Relaxed structures from a DFT study of CH3C(CH3)N adsorbed on Si-terminated Mo3Si(110)

They can include metastable forms and reference structures, such as a clean host or a free molecule. Learned potentials proposed many of the starting structures, and made any amorphous part.

A slab (C3H6Mo48NSi24), relaxed in rev-vdW-DF2 with the first 32 atoms held:
82
Lattice="11.9807 0 0 -3.9936 11.2955 0 0 0 25" pbc="T T F"
Si 5.99 0 6
Si 9.984 1.412 6
Si 1.997 2.824 6
Si 5.99 4.236 6
Si -1.997 5.648 6
Si 1.997 7.06 6
Si 5.99 8.472 6
Si -1.997 9.884 6
Mo 0.499 0.706 6.865
Mo 3.494 0.706 6.865
Mo -0.499 3.53 6.865
Mo 8.486 3.53 6.865
Mo 4.493 6.354 6.865
Mo 7.488 6.354 6.865
Mo 0.499 9.178 6.865
Mo 3.494 9.178 6.865
Mo 7.987 0.706 7.729
Mo 5.99 2.118 7.729
Mo 3.994 3.53 7.729
Mo 1.997 4.942 7.729
Mo 0 6.354 7.729
Mo -1.997 7.766 7.729
Mo 7.987 9.178 7.729
Mo 5.99 10.589 7.729
Mo 1.498 2.118 8.594
Mo 10.483 2.118 8.594
Mo 6.489 4.942 8.594
Mo 9.485 4.942 8.594
Mo 2.496 7.766 8.594
Mo 5.491 7.766 8.594
Mo -1.498 10.589 8.594
Mo 1.498 10.589 8.594
Si 0.002 0.005 9.436
Si 3.985 1.399 9.431
Si 7.994 2.839 9.435
Si -0.008 4.226 9.435
Si 3.993 5.659 9.429
Si 7.987 7.054 9.444
Si 0.012 8.484 9.44
Si 3.986 9.865 9.447
Mo 9.417 0.625 10.309
Mo 6.548 0.79 10.316
Mo 5.429 3.44 10.318
Mo 2.555 3.617 10.32
Mo 1.44 6.272 10.321
Mo -1.45 6.445 10.321
Mo -2.54 9.095 10.316
Mo 6.553 9.239 10.354
Mo 5.968 6.33 11.114
Mo 2.008 0.716 11.154
Mo 0.003 2.128 11.153
Mo 9.984 3.533 11.159
Mo 7.979 4.94 11.158
Mo 3.98 7.752 11.171
Mo 1.995 9.182 11.167
Mo 0 10.597 11.16
Mo 7.578 10.721 12.033
Mo 4.447 2.054 12.105
Mo 7.53 2.183 12.101
Mo 0.447 4.874 12.102
Mo 3.537 5.008 12.111
Mo 8.403 7.624 12.132
Mo -0.462 7.847 12.105
Mo 4.454 10.545 12.119
Si 6.037 0.065 12.692
Si 9.938 1.355 12.682
Si 2.043 2.893 12.689
Si 5.942 4.181 12.686
Si -1.951 5.707 12.695
Si 1.933 6.997 12.694
Si 5.945 8.536 12.721
Si -2.056 9.812 12.695
N 7.125 7.861 13.894
C 7.053 7.565 15.148
H 9.11 6.942 15.234
H 5.118 8.479 15.436
H 5.227 6.772 15.924
C 8.228 7.002 15.883
C 5.772 7.734 15.912
H 7.991 5.993 16.262
H 8.458 7.625 16.763
H 5.957 8.017 16.958

A slab (C3H6Mo48NSi24), relaxed in rev-vdW-DF2 with the first 32 atoms held:
82
Lattice="11.9807 0 0 -3.9936 11.2955 0 0 0 25" pbc="T T F"
Si 5.99 0 6
Si 9.984 1.412 6
Si 1.997 2.824 6
Si 5.99 4.236 6
Si -1.997 5.648 6
Si 1.997 7.06 6
Si 5.99 8.472 6
Si -1.997 9.884 6
Mo 0.499 0.706 6.865
Mo 3.494 0.706 6.865
Mo -0.499 3.53 6.865
Mo 8.486 3.53 6.865
Mo 4.493 6.354 6.865
Mo 7.488 6.354 6.865
Mo 0.499 9.178 6.865
Mo 3.494 9.178 6.865
Mo 7.987 0.706 7.729
Mo 5.99 2.118 7.729
Mo 3.994 3.53 7.729
Mo 1.997 4.942 7.729
Mo 0 6.354 7.729
Mo -1.997 7.766 7.729
Mo 7.987 9.178 7.729
Mo 5.99 10.589 7.729
Mo 1.498 2.118 8.594
Mo 10.483 2.118 8.594
Mo 6.489 4.942 8.594
Mo 9.485 4.942 8.594
Mo 2.496 7.766 8.594
Mo 5.491 7.766 8.594
Mo -1.498 10.589 8.594
Mo 1.498 10.589 8.594
Si 0.001 0.017 9.439
Si 3.991 1.401 9.433
Si 7.991 2.83 9.448
Si -0.005 4.234 9.427
Si 4.013 5.665 9.449
Si 7.971 7.045 9.444
Si 0.011 8.476 9.424
Si 3.982 9.873 9.434
Mo 9.397 0.638 10.341
Mo 6.556 0.785 10.316
Mo 5.459 3.435 10.318
Mo 2.56 3.62 10.314
Mo 1.446 6.272 10.321
Mo -1.438 6.434 10.315
Mo -2.563 9.085 10.311
Mo 6.517 9.272 10.315
Mo 0.046 2.149 11.145
Mo -0.019 10.565 11.126
Mo 2.006 0.704 11.152
Mo 9.991 3.531 11.157
Mo 7.986 4.923 11.179
Mo 5.998 6.357 11.171
Mo 4.008 7.778 11.186
Mo 2.006 9.172 11.153
Mo 4.444 2.037 12.088
Mo 0.464 4.881 12.105
Mo 3.556 5.002 12.114
Mo 8.437 7.704 12.107
Mo -0.446 7.828 12.099
Mo 7.583 10.65 12.066
Mo 4.402 10.61 12.222
Mo 7.573 2.169 12.26
Si 5.92 0.028 12.632
Si 10.135 1.384 12.678
Si 2.069 2.9 12.69
Si 5.947 4.151 12.707
Si -1.947 5.715 12.685
Si 1.961 6.997 12.692
Si 6.036 8.568 12.704
Si -2.022 9.803 12.686
N 8.749 0.916 13.678
C 7.977 1.712 14.518
H 9.333 3.43 14.486
H 6.613 0.089 15.032
C 8.675 2.886 15.179
C 7.001 1.032 15.446
H 7.936 3.595 15.578
H 6.151 1.687 15.681
H 9.289 2.523 16.025
H 7.518 0.789 16.394

A slab (C3H6Mo48NSi24), relaxed in rev-vdW-DF2 with the first 32 atoms held:
82
Lattice="11.9807 0 0 -3.9936 11.2955 0 0 0 25" pbc="T T F"
Si 5.99 0 6
Si 9.984 1.412 6
Si 1.997 2.824 6
Si 5.99 4.236 6
Si -1.997 5.648 6
Si 1.997 7.06 6
Si 5.99 8.472 6
Si -1.997 9.884 6
Mo 0.499 0.706 6.865
Mo 3.494 0.706 6.865
Mo -0.499 3.53 6.865
Mo 8.486 3.53 6.865
Mo 4.493 6.354 6.865
Mo 7.488 6.354 6.865
Mo 0.499 9.178 6.865
Mo 3.494 9.178 6.865
Mo 7.987 0.706 7.729
Mo 5.99 2.118 7.729
Mo 3.994 3.53 7.729
Mo 1.997 4.942 7.729
Mo 0 6.354 7.729
Mo -1.997 7.766 7.729
Mo 7.987 9.178 7.729
Mo 5.99 10.589 7.729
Mo 1.498 2.118 8.594
Mo 10.483 2.118 8.594
Mo 6.489 4.942 8.594
Mo 9.485 4.942 8.594
Mo 2.496 7.766 8.594
Mo 5.491 7.766 8.594
Mo -1.498 10.589 8.594
Mo 1.498 10.589 8.594
Si 0.007 0.018 9.447
Si 3.982 1.399 9.44
Si 7.987 2.83 9.444
Si 0 4.225 9.429
Si 4.001 5.657 9.435
Si 7.981 7.045 9.435
Si 0.009 8.484 9.432
Si 3.992 9.878 9.437
Mo 6.534 0.788 10.315
Mo 5.443 3.439 10.32
Mo 2.553 3.612 10.321
Mo 1.438 6.267 10.32
Mo -1.436 6.444 10.318
Mo -2.554 9.094 10.316
Mo 6.557 9.259 10.309
Mo 9.422 0.645 10.354
Mo 10.006 3.555 11.113
Mo 1.998 0.702 11.167
Mo 0.012 2.131 11.172
Mo 7.995 4.944 11.158
Mo 5.99 6.351 11.159
Mo 3.99 7.756 11.153
Mo 1.985 9.168 11.155
Mo 0.001 10.582 11.161
Mo 4.405 10.461 12.034
Mo 4.456 2.038 12.105
Mo 7.57 2.261 12.128
Mo 0.457 4.876 12.111
Mo 3.547 5.01 12.102
Mo 8.444 7.701 12.1
Mo -0.453 7.83 12.105
Mo 7.526 10.634 12.121
Si 6.051 0.074 12.695
Si 10.026 1.345 12.725
Si 2.06 2.887 12.694
Si 5.944 4.176 12.695
Si -1.948 5.703 12.686
Si 1.95 6.991 12.69
Si 6.036 8.529 12.682
Si -2.043 9.819 12.692
N 8.859 2.058 13.887
C 8.93 2.429 15.12
H 11.003 1.846 15.321
H 6.814 2.759 15.318
H 7.833 4.159 15.721
C 7.754 3.06 15.799
C 10.195 2.295 15.914
H 10.524 3.288 16.264
H 10.022 1.683 16.815
H 7.729 2.808 16.869

A slab (C3H6Mo48NSi24), relaxed in rev-vdW-DF2 with the first 32 atoms held:
82
Lattice="11.9807 0 0 -3.9936 11.2955 0 0 0 25" pbc="T T F"
Si 5.99 0 6
Si 9.984 1.412 6
Si 1.997 2.824 6
Si 5.99 4.236 6
Si -1.997 5.648 6
Si 1.997 7.06 6
Si 5.99 8.472 6
Si -1.997 9.884 6
Mo 0.499 0.706 6.865
Mo 3.494 0.706 6.865
Mo -0.499 3.53 6.865
Mo 8.486 3.53 6.865
Mo 4.493 6.354 6.865
Mo 7.488 6.354 6.865
Mo 0.499 9.178 6.865
Mo 3.494 9.178 6.865
Mo 7.987 0.706 7.729
Mo 5.99 2.118 7.729
Mo 3.994 3.53 7.729
Mo 1.997 4.942 7.729
Mo 0 6.354 7.729
Mo -1.997 7.766 7.729
Mo 7.987 9.178 7.729
Mo 5.99 10.589 7.729
Mo 1.498 2.118 8.594
Mo 10.483 2.118 8.594
Mo 6.489 4.942 8.594
Mo 9.485 4.942 8.594
Mo 2.496 7.766 8.594
Mo 5.491 7.766 8.594
Mo -1.498 10.589 8.594
Mo 1.498 10.589 8.594
Si 0.015 0.006 9.439
Si 3.993 1.406 9.427
Si 7.987 2.836 9.424
Si -0.009 4.229 9.433
Si 4.003 5.672 9.448
Si 7.981 7.045 9.434
Si 0.005 8.477 9.448
Si 3.985 9.863 9.444
Mo 9.42 0.612 10.311
Mo 6.545 0.789 10.315
Mo 5.431 3.454 10.321
Mo 2.559 3.621 10.314
Mo 1.419 6.292 10.318
Mo -1.445 6.443 10.316
Mo -2.53 9.072 10.341
Mo 6.569 9.235 10.315
Mo 2.01 0.76 11.144
Mo 9.967 3.504 11.126
Mo -0.005 2.126 11.152
Mo 7.978 4.949 11.153
Mo 5.997 6.371 11.185
Mo 3.994 7.774 11.171
Mo 1.979 9.171 11.179
Mo -0.001 10.596 11.157
Mo 4.447 2.065 12.105
Mo 7.529 2.189 12.099
Mo 0.439 4.868 12.088
Mo 3.531 5.02 12.114
Mo 4.451 10.523 12.107
Mo 7.513 10.7 12.066
Mo 8.536 7.687 12.222
Mo -0.48 7.862 12.262
Si -1.947 5.591 12.632
Si 6.037 0.069 12.685
Si 9.916 1.361 12.686
Si 2.044 2.918 12.69
Si 5.943 4.181 12.692
Si 1.932 6.99 12.707
Si 6.066 8.546 12.704
Si -2.074 10.017 12.677
N -2.055 8.554 13.677
C -1.048 8.092 14.519
H 0.123 9.94 14.486
H -2.125 6.266 15.027
C -0.175 9.142 15.18
C -1.37 6.946 15.447
H 0.737 8.681 15.587
H -0.471 6.364 15.691
H -0.725 9.605 16.022
H -1.78 7.353 16.391

A slab (C3H6Mo48NSi24), relaxed in rev-vdW-DF2 with the first 32 atoms held:
82
Lattice="11.9807 0 0 -3.9936 11.2955 0 0 0 25" pbc="T T F"
Si 5.99 0 6
Si 9.984 1.412 6
Si 1.997 2.824 6
Si 5.99 4.236 6
Si -1.997 5.648 6
Si 1.997 7.06 6
Si 5.99 8.472 6
Si -1.997 9.884 6
Mo 0.499 0.706 6.865
Mo 3.494 0.706 6.865
Mo -0.499 3.53 6.865
Mo 8.486 3.53 6.865
Mo 4.493 6.354 6.865
Mo 7.488 6.354 6.865
Mo 0.499 9.178 6.865
Mo 3.494 9.178 6.865
Mo 7.987 0.706 7.729
Mo 5.99 2.118 7.729
Mo 3.994 3.53 7.729
Mo 1.997 4.942 7.729
Mo 0 6.354 7.729
Mo -1.997 7.766 7.729
Mo 7.987 9.178 7.729
Mo 5.99 10.589 7.729
Mo 1.498 2.118 8.594
Mo 10.483 2.118 8.594
Mo 6.489 4.942 8.594
Mo 9.485 4.942 8.594
Mo 2.496 7.766 8.594
Mo 5.491 7.766 8.594
Mo -1.498 10.589 8.594
Mo 1.498 10.589 8.594
Si 0.009 0.012 9.434
Si 7.995 2.841 9.437
Si -0.001 4.219 9.441
Si 4.007 5.661 9.437
Si 7.977 7.045 9.43
Si 0.008 8.484 9.434
Si 3.978 9.877 9.441
Si 3.989 1.405 9.451
Mo 9.421 0.622 10.311
Mo 6.505 0.82 10.325
Mo 5.432 3.447 10.297
Mo 2.598 3.583 10.325
Mo 1.44 6.266 10.311
Mo -1.435 6.439 10.317
Mo -2.558 9.09 10.318
Mo 6.548 9.265 10.317
Mo 1.993 0.703 11.158
Mo -0.008 2.114 11.157
Mo 9.984 3.537 11.159
Mo 7.994 4.957 11.157
Mo 6.002 6.365 11.156
Mo 3.999 7.769 11.159
Mo 1.995 9.17 11.157
Mo -0.002 10.585 11.158
Mo 7.537 2.207 12.08
Mo 0.454 4.886 12.104
Mo 3.562 5.019 12.079
Mo 8.441 7.702 12.104
Mo -0.452 7.83 12.104
Mo 4.455 10.528 12.104
Mo 7.533 10.656 12.104
Mo 4.351 1.923 12.39
Si 6.07 0.029 12.677
Si 9.933 1.352 12.682
Si 1.995 2.909 12.677
Si 5.931 4.153 12.664
Si -1.95 5.715 12.69
Si 1.957 6.993 12.682
Si 6.038 8.539 12.69
Si -2.039 9.824 12.687
N 4.215 1.733 14.272
C 4.187 1.722 15.54
H -0.992 11.216 15.574
H 5.385 3.51 15.704
C 3.443 0.638 16.277
C 4.879 2.785 16.354
H 2.643 1.077 16.896
H 4.123 0.103 16.961
H 5.62 2.327 17.031
H 4.148 3.315 16.986
